Relaxed surfaces of ThLa5AlGe5 (P21/m)

Miller indices refer to the conventional cell with roughly a = 9.0 Å, b = 12.3 Å, c = 6.1 Å, beta = 111.8°. A slab's termination, or an adsorbate's site, needn't be the most stable one. Unless it was free, the lattice is the bulk crystal's, which may come from another functional.

A (001) slab (4 Al, 20 Ge, 20 La and 4 Th atoms), relaxed in PBEsol:
48
Lattice="9.0543 0 0 0 12.2743 0 0 0 24.4973" pbc="T T F"
La 2.22 7.119 7.898
La 6.833 7.096 7.867
La 2.22 11.292 7.898
La 6.833 11.315 7.867
La 2.313 3.069 7.963
Th 6.745 3.069 8.103
Al 4.544 9.206 8.502
Ge 9.043 9.206 8.516
Ge 4.537 1.034 8.608
Ge 9.041 1.074 8.6
Ge 4.537 5.103 8.608
Ge 9.041 5.063 8.6
Ge 4.545 7.218 10.207
Ge 4.545 11.193 10.207
Al 0.004 3.069 10.292
Ge 9.038 7.149 10.276
Ge 9.038 11.262 10.276
Ge 4.523 3.069 10.461
La 2.238 9.206 10.931
Th 6.819 9.206 10.889
La 2.297 0.991 11.033
La 2.297 5.146 11.033
La 6.755 1.001 11.052
La 6.755 5.136 11.052
La 4.559 7.139 13.445
La 4.559 11.273 13.445
La 9.018 7.128 13.464
La 9.018 11.283 13.464
La 0.022 3.069 13.566
Th 4.496 3.069 13.608
Ge 6.791 9.206 14.036
Ge 2.277 1.012 14.222
Ge 2.277 5.125 14.222
Al 2.256 9.206 14.206
Ge 6.769 1.081 14.29
Ge 6.769 5.056 14.29
Ge 2.273 7.211 15.898
Ge 6.777 7.171 15.889
Ge 2.273 11.2 15.898
Ge 6.777 11.24 15.889
Ge 2.271 3.069 15.981
Al 6.77 3.069 15.996
Th 4.569 9.206 16.394
La 9.002 9.206 16.534
La 0.04 0.982 16.6
La 4.482 0.959 16.63
La 0.04 5.155 16.6
La 4.482 5.178 16.63

A (010) slab (2 Al, 10 Ge, 10 La and 2 Th atoms), relaxed in PBEsol:
24
Lattice="6.0596 0 0 2.6756 8.3981 0 0 0 25.9461" pbc="T T F"
La 1.408 0.549 7.771
La 5.698 4.762 7.784
Ge 4.529 1.775 7.898
Ge 2.888 6.085 7.905
Al 5.978 2.389 9.892
La 2.923 3.651 9.881
Ge 4.425 6.686 9.866
Th 7.326 7.802 9.875
Ge 4.485 1.778 11.918
La 1.529 0.578 11.975
La 5.852 4.833 11.958
Ge 2.744 6.015 11.965
Ge 5.992 2.383 13.981
La 2.883 3.565 13.988
Ge 4.25 6.62 14.028
La 7.207 7.82 13.972
Th 1.409 0.596 16.071
Ge 4.31 1.712 16.08
La 5.812 4.747 16.065
Al 2.757 6.01 16.054
Ge 5.848 2.313 18.041
Ge 4.206 6.623 18.049
La 3.037 3.637 18.162
La 7.328 7.849 18.175

A (23-1) slab (8 Al, 40 Ge, 40 La and 8 Th atoms), relaxed in PBEsol:
96
Lattice="12.1175 0 0 -0.9873 17.5896 0 0 0 25.5806" pbc="T T F"
Al 5.775 0.277 7.857
Ge 3.112 12.008 7.934
Ge 12.07 0.188 7.976
Ge 1.473 6.12 7.967
Ge 7.605 6.223 7.961
Ge 9.236 11.938 7.988
La 1.399 3.006 8.101
La 2.916 8.907 8.082
La 4.709 14.706 8.095
La 10.853 14.725 8.062
La 7.443 3.11 8.186
Th 9.097 8.947 8.222
La 4.505 5.382 8.713
La 10.572 5.39 8.655
La 6.211 11.331 8.728
La 8.013 17.128 8.703
Ge 4.415 2.215 8.836
Ge -0.032 8.109 8.833
Al 6.125 8.138 8.819
La 0.153 11.254 8.805
Ge 10.589 2.219 8.861
Ge 1.785 13.991 8.878
Ge 7.855 13.963 8.918
Th 1.888 17.1 8.923
Ge -0.042 3.295 10.815
Ge 7.652 9.11 10.793
Al 9.37 14.969 10.802
Ge 5.973 3.267 10.851
Ge 1.66 9.116 10.855
Ge 3.495 14.964 10.889
La 5.879 0.138 11.048
La 11.981 0.127 11.033
Th 1.446 6.026 10.961
La 7.477 5.982 11.023
La 3.217 11.837 11.002
La 9.258 11.784 11.05
La 2.916 2.4 11.597
La 8.951 2.361 11.587
La 4.585 8.25 11.637
La 10.656 8.306 11.631
La 0.336 14.13 11.653
Th 6.36 14.07 11.652
Al 10.522 5.143 11.783
Ge 4.314 5.165 11.779
Ge 6.131 11.002 11.807
Ge 7.803 16.807 11.763
Ge 0.091 11.021 11.899
Ge 1.809 16.87 11.886
Ge 10.308 0.261 13.695
Ge -0.091 6.109 13.682
Ge 4.314 0.324 13.818
Ge 5.986 6.128 13.773
Al 1.596 11.987 13.798
Ge 7.804 11.965 13.801
La 11.781 3 13.928
Th 5.758 3.061 13.928
La 1.462 8.824 13.95
La 7.532 8.88 13.944
La 9.201 14.731 13.983
La 3.167 14.77 13.994
La 2.86 5.347 14.53
La 0.136 17.004 14.548
La 6.238 16.992 14.532
La 8.9 5.293 14.578
La 4.64 11.148 14.558
Th 10.671 11.105 14.62
Ge 8.623 2.166 14.692
Ge 10.457 8.014 14.725
Ge 6.144 13.863 14.73
Al 2.747 2.162 14.779
Ge 4.465 8.02 14.788
Ge 0.042 13.835 14.766
Th 10.23 0.03 16.657
Ge 10.332 3.14 16.703
Ge 4.262 3.167 16.663
Ge 0.032 9.021 16.747
Ge 1.529 14.912 16.719
Ge 7.702 14.916 16.745
La -0.153 5.877 16.776
Al 5.992 8.993 16.762
La 4.104 0.003 16.877
La 5.906 5.8 16.852
La 1.545 11.741 16.925
La 7.612 11.749 16.868
Th 3.021 8.183 17.359
La 4.674 14.02 17.395
La 1.264 2.405 17.518
La 7.409 2.425 17.486
La 9.201 8.224 17.499
La 10.718 14.124 17.479
Ge 9.005 5.122 17.647
Ge 2.882 5.192 17.592
Ge 4.512 10.908 17.62
Ge 10.645 11.01 17.614
Ge 0.047 16.943 17.604
Al 6.342 16.853 17.724

A (230) slab (8 Al, 40 Ge, 40 La and 8 Th atoms), relaxed in PBEsol:
96
Lattice="6.0596 0 0 1.9673 35.1765 0 0 0 25.5246" pbc="T T F"
Ge 2.374 2.914 7.841
Al 1.803 26.341 7.805
Ge 0.81 8.858 7.995
La 6.711 11.86 8.024
Ge 5.096 14.582 7.962
La 4.944 17.634 8.024
Ge 3.471 20.461 7.969
Ge 6.126 32.342 7.966
La 2.294 6.062 8.1
La 3.435 23.519 8.102
La 7.708 29.586 8.089
Th 3.821 0.198 8.224
Ge 0.821 0.949 8.449
La 5.415 3.663 8.577
La 6.479 21.24 8.671
La 4.886 27.175 8.741
Ge 5.414 6.83 8.847
Th 3.86 9.464 8.83
La 2.101 15.281 8.753
Ge 6.486 24.398 8.798
La 3.121 33.025 8.783
Ge 3.723 12.576 8.877
Al 2.012 18.515 8.861
Ge 4.789 30.324 8.877
Ge 0.886 5.754 10.814
Al 5.269 11.619 10.788
Ge 3.554 17.524 10.751
Ge 1.924 23.343 10.765
La 2.391 2.998 10.901
Ge 6.453 29.285 10.851
La 5.155 14.815 11.028
Th 3.381 20.629 10.977
La 1.814 26.512 10.968
La 6.217 32.386 11.022
Ge 4.703 35.051 10.951
La 0.807 8.874 11.062
La 5.64 0.736 11.522
La 4.901 24.22 11.532
La 3.833 6.667 11.586
La 6.529 18.348 11.624
Th 3.316 30.091 11.597
La 2.253 12.528 11.673
Ge 6.283 21.429 11.714
Al 5.402 3.911 11.753
Ge 3.736 9.781 11.81
Ge 2.037 15.638 11.821
Ge 4.735 27.366 11.773
Ge 3.095 33.152 11.879
Ge 0.84 2.938 13.646
Ge 1.898 20.452 13.703
Ge 6.258 26.309 13.715
Ge 5.259 8.724 13.751
Ge 3.711 14.661 13.811
Al 4.593 32.179 13.771
Th 0.619 5.999 13.928
La 3.465 17.742 13.9
La 1.682 23.562 13.851
La 6.162 29.423 13.939
La 2.387 0.178 14.002
La 5.093 11.87 13.993
La 3.777 3.704 14.503
Th 6.613 15.461 14.547
La 4.839 21.275 14.497
La 3.128 27.216 14.463
Ge 5.291 1.039 14.573
La 2.121 9.578 14.556
La 7.603 33.092 14.624
Ge 3.541 6.805 14.673
Al 4.726 24.47 14.736
Ge 3.048 30.335 14.711
Ge 2.011 12.747 14.76
Ge 6.44 18.566 14.773
Ge 5.206 5.766 16.647
Ge 6.271 23.514 16.648
La 0.814 3.064 16.742
Ge 3.508 11.691 16.727
Al 1.922 17.575 16.664
Th 6.135 26.626 16.695
Ge 4.581 29.26 16.678
La 5.108 8.915 16.784
La 1.833 20.809 16.772
La 3.515 14.85 16.854
La 4.579 32.427 16.947
Ge 3.113 35.141 17.076
Th 4.206 0.716 17.301
La 2.286 6.503 17.435
La 6.56 12.571 17.423
La 7.7 30.028 17.425
La 5.05 18.456 17.5
La 3.283 24.229 17.5
Ge 3.124 27.232 17.529
Ge 3.868 3.747 17.559
Ge 6.523 15.629 17.556
Ge 4.898 21.508 17.562
Al 2.131 9.749 17.719
Ge 7.621 33.176 17.683
